Relaxed structures: P42/nmc ZrO2(001) on Pm-3m PbTiO3(100)

5 cells of ZrO2(001) on 4 of PbTiO3(100), with [2-10] along [010]; the film is strained by −2.3% and −2.3% in the plane and +1.1% along its normal. The learned potential PET-MAD placed the film on the substrate, for up to three pairs of terminations. DFT then relaxed up to 6 Å on each side of the interface, with the rest of the substrate held and the rest of the film rigid, and the same atoms of each slab alone.

The interface (130 O, 20 Pb, 20 Ti and 35 Zr atoms), relaxed in r2SCAN+rVV10:
205
Lattice="7.8592 0 0 0 7.8592 0 0 0 50.4" pbc="T T F"
O 1.829 1.958 6.536
O 5.758 1.958 6.536
O 1.829 5.888 6.536
O 5.758 5.888 6.536
Pb 0.438 0.048 6.551
Pb 4.368 0.048 6.551
Pb 0.438 3.977 6.551
Pb 4.368 3.977 6.551
Ti 2.093 1.986 8.41
Ti 6.023 1.986 8.41
O 1.842 3.921 8.419
O 5.772 3.921 8.419
Ti 2.093 5.916 8.41
Ti 6.023 5.916 8.41
O 1.842 7.851 8.419
O 5.772 7.851 8.419
O 3.89 1.934 8.457
O 7.82 1.934 8.457
O 3.89 5.864 8.457
O 7.82 5.864 8.457
O 1.879 1.951 10.432
O 5.808 1.951 10.432
O 1.879 5.88 10.432
O 5.808 5.88 10.432
Pb 0.21 0.032 10.465
Pb 4.139 0.032 10.465
Pb 0.21 3.962 10.465
Pb 4.139 3.962 10.465
O 1.965 0 12.393
O 5.894 0 12.393
O 0 1.965 12.393
Ti 1.965 1.965 12.393
O 3.93 1.965 12.393
Ti 5.894 1.965 12.393
O 1.965 3.93 12.393
O 5.894 3.93 12.393
O 0 5.894 12.393
Ti 1.965 5.894 12.393
O 3.93 5.894 12.393
Ti 5.894 5.894 12.393
Pb 0 0 14.358
Pb 3.93 0 14.358
O 1.965 1.965 14.358
O 5.894 1.965 14.358
Pb 0 3.93 14.358
Pb 3.93 3.93 14.358
O 1.965 5.894 14.358
O 5.894 5.894 14.358
O 1.965 0 16.323
O 5.894 0 16.323
O 0 1.965 16.323
Ti 1.965 1.965 16.323
O 3.93 1.965 16.323
Ti 5.894 1.965 16.323
O 1.965 3.93 16.323
O 5.894 3.93 16.323
O 0 5.894 16.323
Ti 1.965 5.894 16.323
O 3.93 5.894 16.323
Ti 5.894 5.894 16.323
Pb 0 0 18.288
Pb 3.93 0 18.288
O 1.965 1.965 18.288
O 5.894 1.965 18.288
Pb 0 3.93 18.288
Pb 3.93 3.93 18.288
O 1.965 5.894 18.288
O 5.894 5.894 18.288
O 3.92 5.81 20.115
O 5.87 7.833 20.146
Ti 1.994 1.994 20.223
O 3.943 1.962 20.192
O 1.945 3.907 20.247
Ti 1.989 5.969 20.24
O 1.993 7.833 20.214
O 0.01 1.915 20.271
Ti 5.883 1.991 20.256
O 5.933 3.89 20.327
Ti 5.861 5.99 20.25
O 7.857 5.885 20.371
Pb 0.049 3.98 22.084
Pb 3.857 4.003 22.112
O 2.087 1.885 22.183
O 5.534 6.041 22.221
Pb 0.095 0.192 22.269
O 5.845 1.724 22.256
O 2.232 5.893 22.254
Pb 3.9 0.102 22.413
O 5.864 3.951 23.719
O 7.784 5.95 23.736
O 2.031 3.91 23.907
O 1.93 7.81 24.048
O 0.044 1.993 24.065
Ti 1.9 2.13 24.141
Ti 6.023 5.905 24.065
Ti 5.936 2.222 24.152
Ti 1.802 5.969 24.167
O 4.075 2.077 24.56
O 5.569 7.599 24.639
O 3.245 5.937 25.377
O 5.889 5.332 25.905
O 0.867 5.001 26.033
O 2.117 2.027 26.063
O 6.128 2.603 26.076
O 7.679 7.714 26.12
Zr 4.125 2.391 26.718
Zr 5.949 7.181 26.82
Zr 7.22 4.161 27.042
Zr 2.474 5.563 27.159
Zr 0.923 0.967 27.262
O 4.584 0.68 27.543
O 3.307 3.905 27.837
O 1.748 7.216 28.144
O 0.172 2.59 28.193
O 6.577 5.676 28.247
O 4.08 6.292 28.546
O 7.131 0.202 28.64
O 5.598 3.226 28.574
O 2.53 1.664 28.69
O 1.044 4.874 28.7
Zr 3.389 0.069 29.599
Zr 6.564 1.837 29.724
Zr 1.85 3.272 29.677
Zr 5.006 4.868 29.65
Zr 0.205 6.465 29.709
O 4.94 0.959 30.593
O 3.401 4.125 30.688
O 1.814 7.28 30.736
O 0.265 2.557 30.787
O 6.511 5.663 30.791
O 5.76 3.301 31.24
O 4.173 6.483 31.233
O 7.309 0.192 31.251
O 2.604 1.784 31.288
O 1.019 4.935 31.272
Zr 1.033 0.974 32.31
Zr 4.177 2.545 32.31
Zr 7.321 4.117 32.31
Zr 2.605 5.689 32.31
Zr 5.749 7.261 32.31
O 4.965 0.975 33.374
O 0.25 2.547 33.374
O 3.393 4.119 33.374
O 6.537 5.691 33.374
O 1.821 7.262 33.374
O 7.323 0.187 33.877
O 2.607 1.759 33.877
O 5.751 3.331 33.877
O 1.036 4.903 33.877
O 4.179 6.474 33.877
Zr 3.392 0.188 34.94
Zr 6.536 1.759 34.94
Zr 1.82 3.331 34.94
Zr 4.964 4.903 34.94
Zr 0.248 6.475 34.94
O 4.965 0.974 36.005
O 0.249 2.546 36.005
O 3.393 4.117 36.005
O 6.536 5.689 36.005
O 1.821 7.261 36.005
O 7.321 0.186 36.507
O 2.606 1.758 36.507
O 5.749 3.33 36.507
O 1.034 4.902 36.507
O 4.177 6.474 36.507
Zr 1.033 0.974 37.57
Zr 4.177 2.545 37.57
Zr 7.321 4.117 37.57
Zr 2.605 5.689 37.57
Zr 5.749 7.261 37.57
O 4.965 0.975 38.607
O 0.25 2.547 38.607
O 3.393 4.118 38.607
O 6.537 5.69 38.607
O 1.821 7.262 38.607
O 7.322 0.188 39.183
O 2.606 1.759 39.183
O 5.75 3.331 39.183
O 1.034 4.903 39.183
O 4.178 6.475 39.183
Zr 3.383 0.185 40.216
Zr 6.527 1.756 40.216
Zr 1.811 3.328 40.216
Zr 4.955 4.9 40.216
Zr 0.239 6.472 40.216
O 4.96 0.964 41.221
O 0.244 2.536 41.221
O 3.388 4.108 41.221
O 6.532 5.679 41.221
O 1.816 7.251 41.221
O 7.319 0.178 41.913
O 2.603 1.749 41.913
O 5.747 3.321 41.913
O 1.031 4.893 41.913
O 4.175 6.465 41.913
Zr 1.031 0.963 42.889
Zr 4.175 2.535 42.889
Zr 7.318 4.107 42.889
Zr 2.603 5.678 42.889
Zr 5.747 7.25 42.889
O 4.962 0.965 43.873
O 0.246 2.537 43.873
O 3.39 4.108 43.873
O 6.533 5.68 43.873
O 1.818 7.252 43.873

The strained slab of P42/nmc ZrO2(001) alone (70 O and 35 Zr atoms), relaxed in r2SCAN+rVV10:
105
Lattice="7.8592 0 0 0 7.8592 0 0 0 32" pbc="T T F"
O 7.33 0.186 7.073
O 2.614 1.758 7.073
O 5.758 3.33 7.073
O 1.042 4.902 7.073
O 4.186 6.473 7.073
Zr 1.042 0.971 8.047
Zr 4.186 2.543 8.047
Zr 7.33 4.115 8.047
Zr 2.614 5.687 8.047
Zr 5.758 7.258 8.047
O 4.973 0.972 9.024
O 0.258 2.543 9.024
O 3.401 4.115 9.024
O 6.545 5.687 9.024
O 1.829 7.259 9.024
O 7.331 0.186 9.717
O 2.616 1.758 9.717
O 5.759 3.33 9.717
O 1.044 4.901 9.717
O 4.187 6.473 9.717
Zr 3.401 0.186 10.724
Zr 6.545 1.757 10.724
Zr 1.829 3.329 10.724
Zr 4.973 4.901 10.724
Zr 0.258 6.473 10.724
O 4.973 0.972 11.757
O 0.257 2.544 11.757
O 3.401 4.116 11.757
O 6.545 5.688 11.757
O 1.829 7.259 11.757
O 7.33 0.186 12.328
O 2.615 1.758 12.328
O 5.758 3.33 12.328
O 1.043 4.902 12.328
O 4.187 6.474 12.328
Zr 1.042 0.973 13.369
Zr 4.186 2.545 13.369
Zr 7.33 4.117 13.369
Zr 2.614 5.689 13.369
Zr 5.758 7.26 13.369
O 4.974 0.975 14.434
O 0.259 2.546 14.434
O 3.403 4.118 14.434
O 6.546 5.69 14.434
O 1.831 7.262 14.434
O 7.332 0.187 14.937
O 2.616 1.758 14.937
O 5.76 3.33 14.937
O 1.045 4.902 14.937
O 4.188 6.474 14.937
Zr 3.401 0.187 16
Zr 6.545 1.759 16
Zr 1.829 3.331 16
Zr 4.973 4.903 16
Zr 0.258 6.474 16
O 4.974 0.973 17.065
O 0.258 2.545 17.065
O 3.402 4.117 17.065
O 6.545 5.689 17.065
O 1.83 7.261 17.065
O 7.33 0.186 17.567
O 2.615 1.758 17.567
O 5.758 3.33 17.567
O 1.043 4.901 17.567
O 4.186 6.473 17.567
Zr 1.042 0.973 18.63
Zr 4.186 2.545 18.63
Zr 7.33 4.117 18.63
Zr 2.614 5.689 18.63
Zr 5.758 7.26 18.63
O 4.974 0.974 19.667
O 0.259 2.546 19.667
O 3.402 4.118 19.667
O 6.546 5.69 19.667
O 1.831 7.262 19.667
O 7.331 0.187 20.243
O 2.615 1.759 20.243
O 5.759 3.331 20.243
O 1.044 4.903 20.243
O 4.187 6.474 20.243
Zr 3.392 0.184 21.276
Zr 6.536 1.756 21.276
Zr 1.82 3.328 21.276
Zr 4.964 4.9 21.276
Zr 0.249 6.471 21.276
O 4.969 0.964 22.28
O 0.254 2.535 22.28
O 3.397 4.107 22.28
O 6.541 5.679 22.28
O 1.825 7.251 22.28
O 7.328 0.177 22.972
O 2.612 1.749 22.972
O 5.756 3.321 22.972
O 1.04 4.893 22.972
O 4.184 6.464 22.972
Zr 1.04 0.963 23.949
Zr 4.184 2.534 23.949
Zr 7.327 4.106 23.949
Zr 2.612 5.678 23.949
Zr 5.756 7.25 23.949
O 4.971 0.964 24.933
O 0.255 2.536 24.933
O 3.399 4.108 24.933
O 6.542 5.68 24.933
O 1.827 7.252 24.933

The interface (130 O, 20 Pb, 20 Ti and 35 Zr atoms), relaxed in r2SCAN+rVV10:
205
Lattice="7.8592 0 0 0 7.8592 0 0 0 51.84" pbc="T T F"
O 2.028 0.051 6.757
O 5.957 0.051 6.757
O 0.057 2.022 6.753
O 3.987 2.022 6.753
O 2.028 3.98 6.757
O 5.957 3.98 6.757
O 0.057 5.951 6.753
O 3.987 5.951 6.753
Ti 1.885 1.895 6.897
Ti 5.815 1.895 6.897
Ti 1.885 5.824 6.897
Ti 5.815 5.824 6.897
Pb 3.807 3.829 8.589
Pb 7.737 3.829 8.589
Pb 3.807 7.758 8.589
Pb 7.737 7.758 8.589
O 2.018 2.011 8.722
O 5.947 2.011 8.722
O 2.018 5.941 8.722
O 5.947 5.941 8.722
O 2.021 0.035 10.722
O 5.951 0.035 10.722
Ti 1.895 1.903 10.742
Ti 5.824 1.903 10.742
O 0.043 2.012 10.72
O 3.972 2.012 10.72
O 2.021 3.965 10.722
O 5.951 3.965 10.722
Ti 1.895 5.833 10.742
Ti 5.824 5.833 10.742
O 0.043 5.941 10.72
O 3.972 5.941 10.72
Pb 0 0 12.663
Pb 3.93 0 12.663
O 1.965 1.965 12.663
O 5.894 1.965 12.663
Pb 0 3.93 12.663
Pb 3.93 3.93 12.663
O 1.965 5.894 12.663
O 5.894 5.894 12.663
O 1.965 0 14.627
O 5.894 0 14.627
O 0 1.965 14.627
Ti 1.965 1.965 14.627
O 3.93 1.965 14.627
Ti 5.894 1.965 14.627
O 1.965 3.93 14.627
O 5.894 3.93 14.627
O 0 5.894 14.627
Ti 1.965 5.894 14.627
O 3.93 5.894 14.627
Ti 5.894 5.894 14.627
Pb 0 0 16.592
Pb 3.93 0 16.592
O 1.965 1.965 16.592
O 5.894 1.965 16.592
Pb 0 3.93 16.592
Pb 3.93 3.93 16.592
O 1.965 5.894 16.592
O 5.894 5.894 16.592
O 1.965 0 18.557
O 5.894 0 18.557
O 0 1.965 18.557
Ti 1.965 1.965 18.557
O 3.93 1.965 18.557
Ti 5.894 1.965 18.557
O 1.965 3.93 18.557
O 5.894 3.93 18.557
O 0 5.894 18.557
Ti 1.965 5.894 18.557
O 3.93 5.894 18.557
Ti 5.894 5.894 18.557
Pb 0.086 0.089 20.473
Pb 4.02 0.086 20.467
O 1.908 1.925 20.528
O 5.888 1.889 20.527
Pb 0.091 4.02 20.482
Pb 4.019 4.018 20.467
O 1.931 5.852 20.539
O 5.831 5.9 20.538
O 3.914 1.571 22.421
O 5.519 3.908 22.395
Ti 2.061 2.06 22.533
Ti 5.995 2.078 22.535
O 7.813 5.497 22.453
Ti 2.039 5.977 22.547
Ti 5.988 5.974 22.548
O 1.546 7.825 22.468
O 7.852 2.243 22.62
O 2.242 3.912 22.566
O 3.89 6.192 22.621
O 6.181 7.836 22.678
Pb 0.373 0.171 24.436
Pb 4.148 0.31 24.38
O 2.132 1.697 24.381
O 5.627 2.137 24.385
Pb 4.18 4.061 24.388
O 5.963 5.586 24.417
O 1.658 5.982 24.416
Pb 0.087 4.253 24.463
O 5.86 0.737 27.23
O 1.117 2.369 27.235
O 4.304 3.895 27.234
O 7.481 5.435 27.214
O 2.726 7.098 27.227
Zr 7.422 1.542 28.192
Zr 2.704 3.11 28.2
Zr 5.887 4.697 28.191
Zr 1.174 6.273 28.179
Zr 4.3 7.836 28.218
O 3.507 1.554 29.185
O 6.647 3.118 29.175
O 1.95 4.7 29.166
O 5.089 6.255 29.176
O 0.369 7.834 29.162
O 5.867 0.761 29.869
O 1.157 2.34 29.867
O 4.296 3.906 29.871
O 7.441 5.476 29.859
O 2.73 7.051 29.868
Zr 1.939 0.764 30.874
Zr 5.079 2.338 30.874
Zr 0.363 3.907 30.872
Zr 3.51 5.474 30.873
Zr 6.655 7.045 30.873
O 3.51 1.547 31.91
O 6.654 3.12 31.907
O 1.937 4.69 31.905
O 5.082 6.263 31.907
O 0.367 7.834 31.902
O 5.869 0.761 32.478
O 1.153 2.332 32.477
O 4.296 3.905 32.478
O 7.439 5.478 32.474
O 2.723 7.049 32.478
Zr 7.438 1.55 33.519
Zr 2.723 3.121 33.519
Zr 5.867 4.693 33.519
Zr 1.151 6.265 33.519
Zr 4.295 7.837 33.519
O 3.511 1.551 34.583
O 6.655 3.123 34.583
O 1.939 4.694 34.583
O 5.083 6.266 34.583
O 0.367 7.838 34.583
O 5.869 0.763 35.086
O 1.153 2.335 35.086
O 4.297 3.907 35.086
O 7.441 5.479 35.086
O 2.725 7.05 35.086
Zr 1.938 0.763 36.149
Zr 5.082 2.335 36.149
Zr 0.366 3.907 36.149
Zr 3.51 5.479 36.149
Zr 6.654 7.051 36.149
O 3.51 1.55 37.214
O 6.654 3.121 37.214
O 1.939 4.693 37.214
O 5.082 6.265 37.214
O 0.367 7.837 37.214
O 5.867 0.762 37.716
O 1.152 2.334 37.716
O 4.295 3.906 37.716
O 7.439 5.478 37.716
O 2.723 7.05 37.716
Zr 7.438 1.55 38.779
Zr 2.723 3.121 38.779
Zr 5.867 4.693 38.779
Zr 1.151 6.265 38.779
Zr 4.295 7.837 38.779
O 3.511 1.551 39.816
O 6.655 3.123 39.816
O 1.939 4.694 39.816
O 5.083 6.266 39.816
O 0.367 7.838 39.816
O 5.868 0.763 40.392
O 1.152 2.335 40.392
O 4.296 3.907 40.392
O 7.44 5.479 40.392
O 2.724 7.051 40.392
Zr 1.929 0.76 41.425
Zr 5.073 2.332 41.425
Zr 0.357 3.904 41.425
Zr 3.501 5.476 41.425
Zr 6.645 7.048 41.425
O 3.506 1.54 42.43
O 6.65 3.112 42.43
O 1.934 4.684 42.43
O 5.078 6.255 42.43
O 0.362 7.827 42.43
O 5.864 0.753 43.122
O 1.149 2.325 43.122
O 4.293 3.897 43.122
O 7.436 5.469 43.122
O 2.721 7.041 43.122
Zr 7.436 1.539 44.098
Zr 2.721 3.111 44.098
Zr 5.864 4.683 44.098
Zr 1.149 6.254 44.098
Zr 4.293 7.826 44.098
O 3.507 1.541 45.082
O 6.651 3.113 45.082
O 1.936 4.684 45.082
O 5.079 6.256 45.082
O 0.364 7.828 45.082
